Relaxed surfaces of Cs2S9Sc6 (P-31m)

Miller indices refer to the conventional cell with roughly a = 6.5 Å, c = 22.3 Å. A slab's termination, or an adsorbate's site, needn't be the most stable one. Unless it was free, the lattice is the bulk crystal's, which may come from another functional.

A (0001) slab (8 Cs, 36 S and 24 Sc atoms), relaxed in r2SCAN+rVV10 with the first 38 atoms held:
68
Lattice="6.4701 0 0 0 11.2065 0 0 0 38.8224" pbc="T T F"
S 0 0 13.719
S 3.235 1.868 13.719
S 0 3.735 13.719
S 3.235 5.603 13.719
S 0 7.471 13.719
S 3.235 9.339 13.719
Sc 2.157 0 15.347
Sc 5.392 1.868 15.347
Sc 2.157 3.735 15.347
Sc 5.392 5.603 15.347
Sc 2.157 7.471 15.347
Sc 5.392 9.338 15.347
S 4.31 0 16.63
S 1.08 1.871 16.63
S 4.315 3.733 16.63
S 1.075 5.603 16.63
S 4.315 7.474 16.63
S 1.08 9.336 16.63
Cs 0 0 19.411
Cs 3.235 5.603 19.411
S 2.16 0 22.193
S 5.39 1.871 22.193
S 2.155 3.733 22.193
S 5.395 5.603 22.193
S 2.155 7.474 22.193
S 5.39 9.336 22.193
Sc 4.313 0 23.475
Sc 1.079 1.868 23.475
Sc 4.314 3.735 23.475
Sc 1.078 5.603 23.475
Sc 4.314 7.471 23.475
Sc 1.079 9.338 23.475
S 0 0 25.104
S 3.235 1.868 25.103
S 0 3.735 25.103
S 3.235 5.603 25.104
S 0 7.471 25.103
S 3.235 9.339 25.103
Cs 4.033 0 8.204
Cs 0.1 3.562 8.308
Cs 0.098 7.643 8.308
S 2.132 0 10.805
S 5.374 1.838 10.788
S 2.178 3.728 10.785
S 5.408 5.603 10.753
S 2.178 7.478 10.785
S 5.374 9.369 10.788
Sc 1.079 1.866 12.13
Sc 4.315 3.736 12.123
Sc 1.097 5.603 12.12
Sc 4.315 7.47 12.123
Sc 1.079 9.34 12.13
Sc 4.292 0 12.187
Sc 5.412 1.868 26.635
Sc 2.156 0.002 26.693
Sc 2.156 3.733 26.692
Sc 5.39 5.604 26.699
Sc 2.138 7.471 26.702
Sc 5.39 9.338 26.699
S 4.331 0.03 28.035
S 1.103 1.868 28.017
S 4.331 3.705 28.035
S 1.057 5.596 28.037
S 1.057 9.346 28.038
S 4.296 7.471 28.07
Cs 3.134 5.428 30.515
Cs 3.136 9.511 30.514
Cs 5.671 1.867 30.618

A (2-1-13) slab (16 Cs, 72 S and 48 Sc atoms), relaxed in r2SCAN+rVV10 with the first 49 atoms held:
136
Lattice="11.2065 0 0 5.6032 24.451 0 0 0 28.4922" pbc="T T F"
Sc 3.736 12.231 12.358
Sc 7.471 12.231 12.358
Sc 11.206 12.231 12.358
S 1.868 4.923 12.722
S 5.603 4.923 12.722
S 9.339 4.923 12.722
Cs 3.735 7.731 12.761
Cs 7.471 7.731 12.761
Cs 11.206 7.731 12.761
S 5.603 10.54 12.801
S 9.339 10.54 12.801
S 13.074 10.54 12.801
Sc 3.736 3.231 13.165
Sc 7.471 3.231 13.165
Sc 11.206 3.231 13.165
S 1.868 1.372 13.536
S 5.603 1.373 13.536
S 9.339 1.372 13.536
Sc 5.603 23.901 13.879
Sc 9.338 23.901 13.88
Sc 13.075 23.901 13.88
S 7.474 16.333 14.133
S 11.206 16.335 14.129
S 14.939 16.333 14.133
Cs 5.603 19.315 14.246
S 7.474 22.297 14.359
S 11.206 22.295 14.364
S 14.939 22.297 14.359
Sc 5.603 14.729 14.613
Sc 9.338 14.729 14.612
Sc 13.075 14.729 14.612
S 3.735 12.806 14.956
S 7.471 12.806 14.956
S 11.206 12.806 14.956
Sc 5.603 10.947 15.327
Sc 9.339 10.947 15.327
Sc 13.074 10.947 15.327
S 3.735 3.639 15.691
S 7.471 3.639 15.691
S 11.206 3.639 15.691
Cs 1.868 6.447 15.731
Cs 5.603 6.447 15.731
Cs 9.339 6.447 15.731
S 3.735 9.256 15.77
S 7.471 9.256 15.77
S 11.206 9.256 15.77
Sc 1.868 1.947 16.134
Sc 5.603 1.947 16.134
Sc 9.339 1.947 16.134
S 7.448 18.45 7.81
S 14.965 18.45 7.81
S 11.206 18.663 8.071
Sc 5.603 17.139 8.662
Sc 9.35 17.296 8.747
Sc 13.063 17.296 8.747
S 3.729 15.221 9.044
S 7.477 15.221 9.044
S 11.206 15.272 9.032
Cs 5.603 9.032 9.273
Cs 9.34 9.031 9.261
Cs 13.073 9.031 9.261
Cs 5.603 20.868 9.428
S 3.735 6.125 9.635
S 7.472 6.125 9.635
S 11.206 6.127 9.636
S 3.729 11.825 9.747
S 7.478 11.825 9.747
S 11.206 11.835 9.737
Sc 5.603 13.525 9.669
Sc 9.342 13.544 9.666
Sc 13.071 13.544 9.666
Sc 1.867 4.592 10.302
Sc 5.603 4.592 10.302
Sc 9.339 4.592 10.302
S 3.74 2.683 10.484
S 7.467 2.683 10.484
S 11.206 2.686 10.484
Sc 1.882 0.901 11.134
Sc 5.603 0.878 11.131
Sc 9.324 0.901 11.134
S 5.603 17.62 11.114
S 9.318 17.63 11.202
S 13.095 17.63 11.202
Cs 11.206 20.595 11.21
S 5.603 23.704 11.284
S 9.333 23.664 11.272
S 13.079 23.664 11.272
Sc 3.735 15.996 11.657
Sc 7.472 15.996 11.657
Sc 11.206 16.02 11.666
S 5.603 14.101 12.066
S 9.342 14.106 12.066
S 13.071 14.106 12.066
S 3.738 0.061 16.43
S 7.469 0.061 16.43
S 11.206 0.066 16.426
Sc 7.466 22.575 16.848
Sc 11.206 22.567 16.84
Sc 14.947 22.575 16.848
S 9.345 14.949 17.203
S 13.068 14.949 17.203
S 5.603 14.953 17.184
S 5.603 20.99 17.33
S 9.327 20.985 17.301
S 13.086 20.985 17.301
Sc 3.748 13.323 17.364
Sc 7.459 13.323 17.364
Sc 11.206 13.296 17.361
Cs 11.206 17.982 17.466
S 5.603 11.496 18.003
S 9.336 11.493 18.002
S 13.077 11.493 18.002
Sc 3.735 9.584 18.193
Sc 7.471 9.584 18.193
Sc 11.206 9.582 18.193
S 1.87 2.328 18.749
S 9.336 2.328 18.749
Sc 3.733 0.607 18.833
Sc 7.473 0.607 18.833
Sc 11.206 0.612 18.829
S 5.603 2.322 18.752
S 1.868 8.048 18.85
S 5.603 8.049 18.851
S 9.338 8.048 18.85
Cs 3.737 5.13 19.234
Cs 7.47 5.13 19.234
Cs 11.206 5.13 19.234
S 7.468 23.374 19.423
S 14.945 23.374 19.423
S 11.206 23.355 19.454
Sc 5.603 21.296 19.823
Sc 9.336 21.305 19.786
Sc 13.077 21.305 19.786
S 11.206 19.976 20.475
S 7.486 20.173 20.758
S 14.927 20.173 20.758

A (11-20) slab (16 Cs, 72 S and 48 Sc atoms), relaxed in r2SCAN+rVV10:
136
Lattice="11.2065 0 0 0 22.4424 0 0 0 30.4054" pbc="T T F"
S 0 8.313 8.02
S 3.736 8.3 8.015
S 7.471 8.3 8.015
S 3.722 19.315 8.142
S 7.485 19.315 8.142
S 0 19.518 8.297
Sc 1.866 7.348 9.265
Sc 5.603 7.343 9.265
Sc 9.34 7.348 9.265
Sc 1.882 18.552 9.439
Sc 5.603 18.563 9.401
Sc 9.325 18.552 9.439
Cs 0 11.105 9.631
Cs 3.735 11.097 9.615
Cs 7.471 11.097 9.615
S 0 5.721 10.312
S 3.736 5.719 10.317
S 7.47 5.719 10.317
Cs 0 22.343 10.328
S 0 16.766 10.467
S 3.738 16.769 10.501
S 7.469 16.769 10.501
S 1.868 8.755 11.33
S 5.603 8.754 11.327
S 9.338 8.755 11.33
Sc 5.603 4.35 11.575
Sc 1.876 4.368 11.579
Sc 9.331 4.368 11.579
S 5.603 19.727 11.61
S 1.878 19.752 11.635
S 9.328 19.752 11.635
Sc 1.87 15.431 11.684
Sc 5.603 15.433 11.694
Sc 9.337 15.431 11.684
S 0 2.865 12.285
S 3.733 2.86 12.307
S 7.473 2.86 12.307
S 0 13.832 12.311
S 3.735 13.83 12.314
S 7.472 13.83 12.314
Sc 0 7.348 12.499
Sc 3.736 7.348 12.497
Sc 7.47 7.348 12.497
Sc 0 18.438 12.657
Sc 3.74 18.447 12.673
Sc 7.466 18.447 12.673
Cs 1.867 11.279 13.46
Cs 5.603 11.279 13.456
Cs 9.339 11.279 13.46
Cs 5.603 0.035 13.648
S 1.866 5.822 13.579
S 5.603 5.82 13.576
S 9.341 5.822 13.579
S 1.868 16.782 13.732
S 5.603 16.784 13.744
S 9.339 16.782 13.732
Sc 0 4.12 14.532
Sc 3.728 4.137 14.539
Sc 7.479 4.137 14.539
S 0 8.726 14.661
S 3.737 8.726 14.66
S 7.469 8.726 14.66
Sc 0 15.132 14.714
Sc 3.733 15.131 14.717
Sc 7.473 15.131 14.717
S 0 19.631 14.83
S 3.735 19.668 14.853
S 7.471 19.668 14.853
S 1.868 2.775 15.553
S 5.603 2.811 15.576
S 9.338 2.775 15.553
Sc 1.87 7.311 15.689
Sc 5.603 7.311 15.691
Sc 9.336 7.311 15.689
S 1.866 13.716 15.745
S 5.603 13.716 15.744
S 9.341 13.716 15.745
Sc 1.875 18.305 15.866
Sc 5.603 18.322 15.874
Sc 9.331 18.305 15.866
S 0 5.658 16.662
S 3.736 5.66 16.674
S 7.471 5.66 16.674
S 0 16.623 16.83
S 3.737 16.621 16.826
S 7.469 16.621 16.826
Cs 0 22.407 16.757
Cs 0 11.163 16.949
Cs 3.736 11.163 16.945
Cs 7.471 11.163 16.945
Sc 1.863 3.995 17.733
Sc 5.603 4.004 17.748
Sc 9.343 3.995 17.733
Sc 1.867 15.094 17.908
Sc 5.603 15.094 17.907
Sc 9.339 15.094 17.908
S 1.868 8.612 18.091
S 5.603 8.61 18.094
S 9.338 8.612 18.091
S 1.87 19.582 18.098
S 5.603 19.577 18.12
S 9.337 19.582 18.098
Sc 0 7.01 18.711
Sc 3.733 7.012 18.722
Sc 7.473 7.012 18.722
S 0 2.715 18.796
S 3.725 2.69 18.771
S 7.482 2.69 18.771
Sc 0 18.093 18.83
Sc 3.728 18.074 18.826
Sc 7.479 18.074 18.826
S 0 13.689 19.078
S 3.735 13.688 19.076
S 7.472 13.688 19.076
S 1.866 5.674 19.904
S 5.603 5.676 19.938
S 9.341 5.674 19.904
Cs 5.603 0.099 20.077
S 1.867 16.723 20.088
S 5.603 16.721 20.093
S 9.34 16.723 20.088
Cs 1.868 11.346 20.791
Cs 5.603 11.337 20.774
Cs 9.339 11.346 20.791
Sc 0 3.88 21.005
Sc 3.721 3.89 20.967
Sc 7.485 3.89 20.967
Sc 0 15.1 21.141
Sc 3.737 15.095 21.14
Sc 7.47 15.095 21.14
S 5.603 2.924 22.109
S 1.882 3.128 22.264
S 9.325 3.128 22.264
S 1.867 14.142 22.39
S 5.603 14.13 22.385
S 9.339 14.142 22.39

A (0001) slab (8 Cs, 36 S and 24 Sc atoms), relaxed in r2SCAN+rVV10:
68
Lattice="6.4701 0 0 0 11.2065 0 0 0 38.8224" pbc="T T F"
Cs 0.905 1.649 8.217
Cs 0.904 5.821 8.217
Cs 3.419 9.338 8.302
S 2.113 3.735 10.74
S 2.161 0.003 10.79
S 5.375 1.862 10.781
S 5.375 5.608 10.781
S 2.161 7.467 10.79
S 5.43 9.338 10.79
Sc 4.327 0.002 12.125
Sc 4.288 3.735 12.077
Sc 4.327 7.468 12.126
Sc 1.081 9.338 12.141
Sc 1.061 1.88 12.159
Sc 1.061 5.591 12.159
S 0 -0.001 13.719
S 3.23 1.872 13.705
S 6.448 3.735 13.712
S 3.23 5.598 13.704
S 0 7.471 13.719
S 3.239 9.338 13.712
Sc 5.388 1.869 15.341
Sc 2.15 3.735 15.344
Sc 5.388 5.601 15.341
Sc 5.39 9.338 15.347
Sc 2.155 0.003 15.35
Sc 2.154 7.468 15.35
S 4.307 0.001 16.627
S 1.075 1.872 16.627
S 4.307 3.732 16.623
S 1.07 5.601 16.627
S 4.311 7.472 16.627
S 1.08 9.336 16.626
Cs 3.238 5.601 19.41
Cs 6.467 11.204 19.412
S 5.394 1.869 22.196
S 2.155 3.733 22.196
S 5.398 5.604 22.195
S 2.16 7.475 22.196
S 5.398 9.335 22.199
S 2.165 11.204 22.195
Sc 1.081 1.864 23.472
Sc 4.315 3.735 23.475
Sc 1.08 5.606 23.472
Sc 4.317 7.472 23.482
Sc 1.085 9.338 23.479
Sc 4.317 11.204 23.482
S 3.235 1.868 25.103
S 6.466 3.735 25.11
S 3.235 5.603 25.104
S 0.005 7.475 25.118
S 3.257 9.338 25.11
S 0.005 11.201 25.118
Sc 5.378 1.865 26.697
Sc 2.154 3.735 26.681
Sc 5.378 5.606 26.697
Sc 2.174 7.483 26.663
Sc 5.417 9.338 26.745
Sc 2.175 11.194 26.663
S 4.33 0.005 28.041
S 1.074 1.864 28.033
S 4.275 3.735 28.032
S 1.075 5.606 28.033
S 4.33 7.465 28.042
S 1.122 9.338 28.083
Cs 6.286 3.735 30.52
Cs 2.331 0.218 30.606
Cs 2.33 7.252 30.606

A (2-1-13) slab (16 Cs, 72 S and 48 Sc atoms), relaxed in r2SCAN+rVV10 with the first 50 atoms held:
136
Lattice="11.2065 0 0 5.6032 24.451 0 0 0 27.8862" pbc="T T F"
Sc 3.736 3.231 11.967
Sc 7.471 3.231 11.967
Sc 11.206 3.231 11.967
S 1.868 1.372 12.338
S 5.603 1.373 12.338
S 9.339 1.372 12.338
Sc 5.603 23.901 12.681
Sc 9.338 23.901 12.681
Sc 13.075 23.901 12.681
S 7.474 16.333 12.935
S 11.206 16.335 12.93
S 14.939 16.333 12.935
Cs 5.603 19.315 13.048
S 7.474 22.297 13.16
S 11.206 22.295 13.165
S 14.939 22.297 13.16
Sc 5.603 14.729 13.414
Sc 9.338 14.729 13.414
Sc 13.075 14.729 13.414
S 3.735 12.806 13.758
S 7.471 12.806 13.758
S 11.206 12.806 13.757
Sc 5.603 10.947 14.129
Sc 9.339 10.947 14.129
Sc 13.074 10.947 14.129
S 3.735 3.639 14.493
S 7.471 3.639 14.493
S 11.206 3.639 14.493
Cs 1.868 6.447 14.532
Cs 5.603 6.447 14.532
Cs 9.339 6.447 14.532
S 3.735 9.256 14.572
S 7.471 9.256 14.572
S 11.206 9.256 14.572
Sc 1.868 1.947 14.936
Sc 5.603 1.947 14.936
Sc 9.339 1.947 14.936
S 3.735 0.088 15.307
S 7.471 0.088 15.307
S 11.206 0.089 15.307
Sc 7.471 22.617 15.651
Sc 11.206 22.617 15.65
Sc 14.942 22.617 15.651
S 9.336 15.049 15.904
S 13.077 15.049 15.904
S 5.603 15.051 15.899
Cs 11.206 18.031 16.017
S 5.603 21.011 16.134
S 9.336 21.013 16.13
S 13.077 21.013 16.13
Cs 5.603 9.166 8.056
Cs 9.339 9.168 8.059
Cs 13.074 9.168 8.059
S 3.735 6.139 8.409
S 7.471 6.139 8.409
S 11.206 6.14 8.41
S 3.733 12.065 8.361
S 7.473 12.065 8.361
S 11.206 12.066 8.36
Sc 5.603 13.719 8.611
Sc 9.34 13.726 8.609
Sc 13.073 13.726 8.609
S 5.603 16.232 8.826
S 9.348 16.249 8.83
S 13.065 16.249 8.83
Sc 1.867 4.611 9.112
Sc 5.603 4.612 9.11
Sc 9.339 4.611 9.112
S 3.733 2.688 9.293
S 7.474 2.688 9.293
S 11.206 2.688 9.294
Sc 1.858 0.867 9.938
Sc 5.603 0.891 9.938
Sc 9.348 0.867 9.938
S 5.603 23.668 10.103
S 9.35 23.653 10.083
S 13.063 23.653 10.083
Cs 11.206 20.663 10.215
Sc 3.731 15.679 10.476
Sc 7.476 15.679 10.476
Sc 11.206 15.666 10.487
Sc 3.735 12.183 11.055
Sc 7.472 12.183 11.055
Sc 11.206 12.186 11.052
S 5.603 13.923 11.052
S 9.337 13.923 11.051
S 13.076 13.923 11.051
Cs 3.737 7.759 11.444
Cs 7.469 7.759 11.444
Cs 11.206 7.759 11.443
S 1.867 4.944 11.541
S 5.603 4.942 11.539
S 9.339 4.944 11.541
S 5.603 10.486 11.534
S 9.339 10.486 11.534
S 13.074 10.486 11.534
Sc 3.735 13.488 16.39
Sc 7.472 13.488 16.39
Sc 11.206 13.485 16.399
S 5.603 11.469 16.654
S 9.336 11.472 16.656
S 13.077 11.472 16.656
Sc 3.739 9.418 17.228
Sc 7.468 9.418 17.228
Sc 11.206 9.421 17.231
S 1.872 7.832 17.541
S 5.603 7.815 17.546
S 9.334 7.832 17.541
S 1.882 2.316 17.579
S 5.603 2.337 17.585
S 9.324 2.316 17.579
Sc 3.746 0.616 17.697
Sc 7.461 0.616 17.697
Sc 11.206 0.621 17.698
Cs 11.206 5.048 17.933
S 11.206 23.341 18.307
S 7.472 23.356 18.288
S 14.941 23.356 18.288
Cs 3.718 5.126 18.446
Cs 7.488 5.126 18.446
Sc 5.603 21.338 18.596
Sc 9.338 21.286 18.587
Sc 13.075 21.286 18.587
S 3.746 13.723 18.864
S 7.46 13.723 18.864
S 11.206 13.71 18.855
Cs 5.603 17.011 18.883
Sc 5.603 11.976 19.107
Sc 9.346 11.992 19.109
Sc 13.067 11.992 19.109
S 11.206 19.95 19.267
S 7.451 20.039 19.424
S 14.962 20.039 19.424
S 3.732 10.36 19.572
S 7.474 10.36 19.572
S 11.206 10.359 19.574

A (11-22) slab (16 Cs, 72 S and 48 Sc atoms), relaxed in r2SCAN+rVV10 with the first 50 atoms held:
136
Lattice="11.2065 0 0 0 23.3564 0 0 0 28.8591" pbc="T T F"
Sc 0 5.1 12.785
Sc 3.735 5.1 12.786
Sc 7.471 5.1 12.786
Sc 1.868 16.688 12.812
Sc 5.603 16.688 12.812
Sc 9.339 16.688 12.812
Cs 5.603 0.896 12.875
Sc 1.868 8.461 12.939
Sc 5.603 8.461 12.939
Sc 9.339 8.461 12.939
Cs 0 12.574 12.875
Cs 3.735 12.574 12.875
Cs 7.471 12.574 12.875
Sc 0 20.049 12.965
Sc 3.735 20.049 12.965
Sc 7.471 20.049 12.965
S 1.871 4.166 14.175
S 5.603 4.167 14.18
S 9.336 4.166 14.175
S 0 15.664 14.229
S 3.735 15.664 14.229
S 7.471 15.664 14.229
S 0 7.262 14.407
S 3.735 7.262 14.407
S 7.471 7.262 14.407
S 1.868 18.783 14.452
S 5.603 18.783 14.452
S 9.339 18.783 14.452
S 1.868 10.381 14.63
S 5.603 10.381 14.63
S 9.339 10.381 14.63
S 0 21.878 14.679
S 3.733 21.879 14.684
S 7.474 21.879 14.684
Sc 1.868 5.996 15.894
Sc 5.603 5.996 15.894
Sc 9.338 5.996 15.894
Sc 0 17.584 15.92
Sc 3.736 17.584 15.92
Sc 7.471 17.584 15.92
Cs 0 1.792 15.984
Sc 0 9.357 16.047
Sc 3.736 9.357 16.047
Sc 7.471 9.357 16.047
Cs 1.868 13.471 15.984
Cs 5.603 13.471 15.984
Cs 9.339 13.471 15.984
Sc 1.868 20.945 16.073
Sc 5.603 20.945 16.074
Sc 9.338 20.945 16.073
S 1.871 8.505 8.26
S 5.603 8.514 8.263
S 9.336 8.505 8.26
S 0 5.302 8.352
S 3.746 5.308 8.356
S 7.46 5.308 8.356
S 0 18.113 8.436
S 3.74 18.103 8.438
S 7.467 18.103 8.438
Cs 1.868 11.441 9.316
Cs 5.603 11.447 9.322
Cs 9.338 11.441 9.316
Sc 0 7.585 9.478
Sc 3.74 7.585 9.485
Sc 7.467 7.585 9.485
Sc 5.603 4.425 9.766
Sc 1.881 4.464 9.758
Sc 9.326 4.464 9.758
Sc 0 16.139 9.972
Sc 3.737 16.14 9.973
Sc 7.469 16.14 9.973
Sc 1.872 18.829 10.024
Sc 9.334 18.829 10.024
Sc 5.603 18.853 10.032
Cs 0 0.107 10.373
S 1.868 14.707 10.835
S 5.603 14.709 10.842
S 9.338 14.707 10.835
S 0 3.297 11.091
S 3.72 3.258 11.09
S 7.487 3.258 11.09
S 1.871 6.412 11.33
S 5.603 6.4 11.33
S 9.336 6.412 11.33
S 1.874 20.908 11.443
S 9.333 20.908 11.443
S 0 9.437 11.469
S 3.736 9.439 11.472
S 7.47 9.439 11.472
S 5.603 20.924 11.459
S 0 17.936 11.634
S 3.737 17.937 11.636
S 7.469 17.937 11.636
S 1.866 8.108 17.223
S 5.603 8.109 17.225
S 9.341 8.108 17.223
S 0 5.121 17.4
S 3.73 5.137 17.416
S 7.477 5.137 17.416
S 1.867 16.606 17.387
S 5.603 16.608 17.39
S 9.339 16.606 17.387
S 0 19.645 17.529
S 3.732 19.632 17.529
S 7.474 19.632 17.529
S 5.603 22.747 17.768
S 1.883 22.787 17.77
S 9.323 22.787 17.77
S 0 11.336 18.017
S 3.735 11.338 18.024
S 7.471 11.338 18.024
Cs 5.603 2.581 18.486
Sc 0 7.192 18.827
Sc 3.731 7.216 18.835
Sc 7.476 7.216 18.835
Sc 1.866 9.905 18.886
Sc 5.603 9.906 18.887
Sc 9.34 9.905 18.886
Sc 0 21.62 19.093
Sc 3.723 21.581 19.101
Sc 7.484 21.581 19.101
Sc 1.864 18.46 19.374
Sc 5.603 18.46 19.381
Sc 9.343 18.46 19.374
Cs 0 14.597 19.537
Cs 3.735 14.604 19.543
Cs 7.472 14.604 19.543
S 1.864 7.942 20.421
S 5.603 7.932 20.423
S 9.343 7.942 20.421
S 1.857 20.737 20.503
S 5.603 20.743 20.507
S 9.349 20.737 20.503
S 0 17.531 20.596
S 3.733 17.54 20.599
S 7.474 17.54 20.599

A (10-12) slab (12 Cs, 54 S and 36 Sc atoms), relaxed in r2SCAN+rVV10:
102
Lattice="6.4701 0 0 0 25.0848 0 0 0 31.3459" pbc="T T F"
Cs 3.277 11.417 8.144
S 0.166 5.006 8.341
S 2.334 14.496 8.256
S 5.374 1.554 8.737
S 1.268 19.775 8.931
Sc 5.568 18.773 9.078
Sc 2.13 6.119 9.248
S 4.082 7.615 9.23
Sc 4.357 15.373 9.221
Sc 0.808 2.758 9.421
S 0.044 16.656 9.807
S 5.501 13.259 9.908
S 3.177 4.108 10.081
Cs 0.019 10.103 10.205
S 2.045 0.784 10.387
Sc 2.221 18.08 10.438
Sc 5.301 5.668 10.451
Sc 1.191 14.472 10.49
Sc 4.27 1.801 10.85
Cs 2.684 22.464 10.899
S 4.382 19.352 11.083
S 0.959 6.87 11.241
S 3.327 15.842 11.438
S 2.25 12.358 11.549
S 6.357 3.406 11.693
Cs 3.272 9.225 12.111
S 5.321 24.99 12.104
Sc 5.482 17.315 12.187
Sc 4.388 13.569 12.283
Sc 2.106 4.76 12.424
Sc 0.988 1.096 12.659
S 1.172 18.461 12.684
S 4.271 6.024 12.846
S 0.105 14.973 12.965
S 5.501 11.493 13.264
S 3.149 2.572 13.354
Sc 2.239 16.434 13.762
S 2.08 24.229 13.752
Cs 6.467 8.396 13.948
Sc 1.178 12.727 13.909
Sc 5.279 3.979 14.059
Sc 4.23 0.321 14.331
S 4.373 17.591 14.379
S 0.988 5.216 14.631
S 3.321 14.123 14.635
S 6.377 1.775 15.044
S 2.252 10.678 15.004
Sc 5.485 15.559 15.373
S 5.333 23.409 15.368
Sc 4.418 11.926 15.593
Cs 3.235 7.536 15.673
Cs 0 20.078 15.673
Sc 2.052 3.146 15.753
S 1.137 16.748 15.978
Sc 0.985 24.598 15.973
S 4.219 4.394 16.342
S 0.093 13.297 16.301
S 3.149 0.949 16.711
S 5.482 9.856 16.715
Sc 2.24 14.751 17.014
S 2.097 22.566 16.967
Sc 1.191 11.093 17.287
Sc 5.292 2.345 17.437
Cs 0.003 6.676 17.398
S 4.39 15.928 17.594
Sc 4.231 23.723 17.584
S 3.321 12.5 17.991
S 0.969 3.579 18.082
S 6.365 0.099 18.381
S 2.199 9.048 18.5
Sc 5.483 13.976 18.687
S 5.298 21.696 18.662
Sc 4.364 10.312 18.922
Sc 2.082 1.503 19.063
Cs 3.198 5.847 19.235
S 1.149 15.167 19.242
Sc 0.988 22.842 19.159
S 0.114 11.666 19.653
S 4.22 2.714 19.797
S 3.143 24.315 19.908
S 5.511 8.202 20.105
S 2.088 20.805 20.263
Cs 3.786 17.692 20.446
Sc 2.2 13.271 20.496
Sc 5.279 0.6 20.856
Sc 1.169 9.404 20.895
Sc 4.249 22.077 20.908
S 4.425 14.288 20.959
Cs 6.451 4.969 21.14
S 3.293 10.964 21.265
S 0.97 1.813 21.438
S 6.426 23.501 21.539
Sc 5.662 12.314 21.925
S 2.388 7.457 22.116
Sc 4.34 8.953 22.098
Sc 2.113 24.784 22.125
Sc 0.902 21.384 22.268
S 5.202 20.382 22.415
S 1.096 13.518 22.609
S 6.304 10.066 23.005
S 4.136 0.576 23.09
Cs 3.193 3.655 23.202

A (11-21) slab (16 Cs, 72 S and 48 Sc atoms), relaxed in r2SCAN+rVV10 with the first 81 atoms held:
136
Lattice="11.2065 0 0 -5.6032 22.6744 0 0 0 32.6701" pbc="T T F"
Sc -3.735 18.498 12.645
Sc 0 18.498 12.646
Sc 3.735 18.498 12.645
S -1.868 8.693 12.969
S 1.868 8.693 12.969
S 5.603 8.693 12.969
Cs 0 0 13.133
S 0 13.981 13.297
S 3.735 13.981 13.297
S 7.471 13.981 13.297
Sc 1.868 4.176 13.621
Sc 5.603 4.176 13.62
Sc 9.338 4.176 13.621
S -1.868 17.041 13.945
S 1.868 17.041 13.945
S 5.603 17.04 13.945
Sc 0 7.485 14.233
Sc 3.736 7.485 14.233
Sc 7.471 7.485 14.233
S -3.733 20.075 14.599
S 0 20.074 14.594
S 3.733 20.075 14.599
Cs -1.868 11.568 14.734
Cs 1.868 11.568 14.734
Cs 5.603 11.568 14.734
S 0 3.061 14.874
S 3.733 3.061 14.869
S 7.474 3.061 14.869
Sc -3.736 15.651 15.235
Sc 0 15.651 15.235
Sc 3.736 15.651 15.235
S 1.868 6.095 15.523
S 5.603 6.096 15.523
S 9.339 6.095 15.523
Sc -1.868 18.96 15.847
Sc 1.868 18.96 15.847
Sc 5.603 18.96 15.848
S 0 9.155 16.171
S 3.735 9.155 16.171
S 7.471 9.155 16.171
Cs 5.603 0.462 16.335
S -1.868 14.443 16.499
S 1.868 14.443 16.499
S 5.603 14.443 16.499
Sc 0 4.638 16.822
Sc 3.735 4.638 16.823
Sc 7.471 4.638 16.823
S -3.735 17.502 17.147
S 0 17.502 17.147
S 3.735 17.502 17.147
Sc -1.868 7.946 17.435
Sc 1.868 7.946 17.435
Sc 5.603 7.946 17.435
S -1.871 20.537 17.801
S 1.871 20.537 17.801
S 5.603 20.536 17.796
Cs 0 12.03 17.936
Cs 3.735 12.03 17.936
Cs 7.471 12.03 17.936
S 1.871 3.522 18.071
S 5.603 3.523 18.076
S 9.336 3.522 18.071
Sc -1.868 16.113 18.437
Sc 1.868 16.113 18.437
Sc 5.603 16.113 18.437
S 0 6.557 18.725
S 3.735 6.557 18.725
S 7.471 6.557 18.725
Sc -3.735 19.421 19.049
Sc 0 19.421 19.05
Sc 3.735 19.421 19.049
S -1.868 9.616 19.373
S 1.868 9.616 19.373
S 5.603 9.616 19.373
Cs 0 0.923 19.537
S 0 14.904 19.701
S 3.735 14.904 19.701
S 7.471 14.904 19.701
Sc 1.868 5.099 20.025
Sc 5.603 5.099 20.024
Sc 9.338 5.099 20.025
S 0 18.437 8.056
S -3.714 18.647 8.09
S 3.714 18.647 8.09
Cs 0 21.552 9.078
Sc 5.603 18.08 9.442
Sc -1.906 17.932 9.464
Sc 1.906 17.932 9.464
S 0 7.8 9.745
S 3.736 7.774 9.736
S 7.47 7.774 9.736
S -3.745 16.432 10.792
S 0 16.403 10.812
S 3.745 16.432 10.792
Cs 0 10.777 10.979
Cs 3.734 10.755 10.95
Cs 7.472 10.755 10.95
Sc 1.866 6.991 11.105
Sc 5.603 6.987 11.107
Sc 9.341 6.991 11.105
S -1.86 19.592 11.341
S 1.86 19.592 11.341
S 5.603 19.635 11.398
Sc -1.868 15.335 12.227
Sc 1.868 15.335 12.227
Sc 5.603 15.338 12.224
S 0 5.431 12.27
S 3.735 5.438 12.279
S 7.471 5.438 12.279
S -1.869 18.143 20.378
S 1.869 18.143 20.378
S 5.603 18.154 20.388
Sc 0 8.256 20.459
Sc 3.735 8.256 20.458
Sc 7.471 8.256 20.458
S 0 4 21.268
S 3.73 4.029 21.262
S 7.476 4.029 21.262
Sc -3.735 16.602 21.574
Sc 0 16.603 21.574
Sc 3.735 16.602 21.574
Cs -1.868 12.816 21.735
Cs 1.868 12.816 21.735
Cs 5.603 12.813 21.729
S 1.863 7.173 21.848
S 5.603 7.179 21.846
S 9.343 7.173 21.848
S -1.868 15.801 22.925
S 1.868 15.801 22.925
S 5.603 15.797 22.923
Sc 3.734 5.566 23.25
Sc 7.472 5.566 23.25
Sc 0 5.564 23.256
S 1.866 5.116 24.645
S 5.603 5.144 24.649
S 9.341 5.116 24.645
